Relaxed surfaces of InY3Te6 (I41/amd)

Miller indices refer to the conventional cell with roughly a = 8.8 Å, c = 37.5 Å. A slab's termination, or an adsorbate's site, needn't be the most stable one. Unless it was free, the lattice is the bulk crystal's, which may come from another functional.

A (001) slab (4 In, 24 Te and 12 Y atoms), relaxed in r2SCAN:
40
Lattice="8.8632 0 0 0 8.8632 0 0 0 31.201" pbc="T T F"
Te 2.059 2.216 7.444
Te 6.804 2.216 7.444
Te 2.084 6.647 7.855
Te 6.779 6.647 7.855
Y 0 4.469 8.054
Y 0 8.825 8.054
In 4.432 2.216 8.944
Te 4.432 0.016 10.836
Te 4.432 4.416 10.836
Y 2.286 6.647 10.87
Y 6.577 6.647 10.87
Te 0 4.507 11.026
Te 0 8.788 11.026
In 0 2.216 12.69
Y 4.432 4.607 13.929
Te 2.255 6.647 13.9
Te 6.609 6.647 13.9
Y 4.432 8.688 13.929
Te 2.371 2.216 14.159
Te 6.492 2.216 14.159
Te 4.432 0.155 17.042
Te 4.432 4.276 17.042
Te 0 0.039 17.301
Y 2.041 2.216 17.272
Y 6.823 2.216 17.272
Te 0 4.393 17.301
In 4.432 6.647 18.511
Te 2.14 6.647 20.175
Te 6.723 6.647 20.175
Y 0 0.07 20.331
Y 0 4.361 20.331
Te 2.232 2.216 20.365
Te 6.632 2.216 20.365
In 4.432 2.216 22.257
Y 2.178 6.647 23.147
Y 6.685 6.647 23.147
Te 0 4.563 23.346
Te 0 8.731 23.346
Te 4.432 4.589 23.757
Te 4.432 8.706 23.757
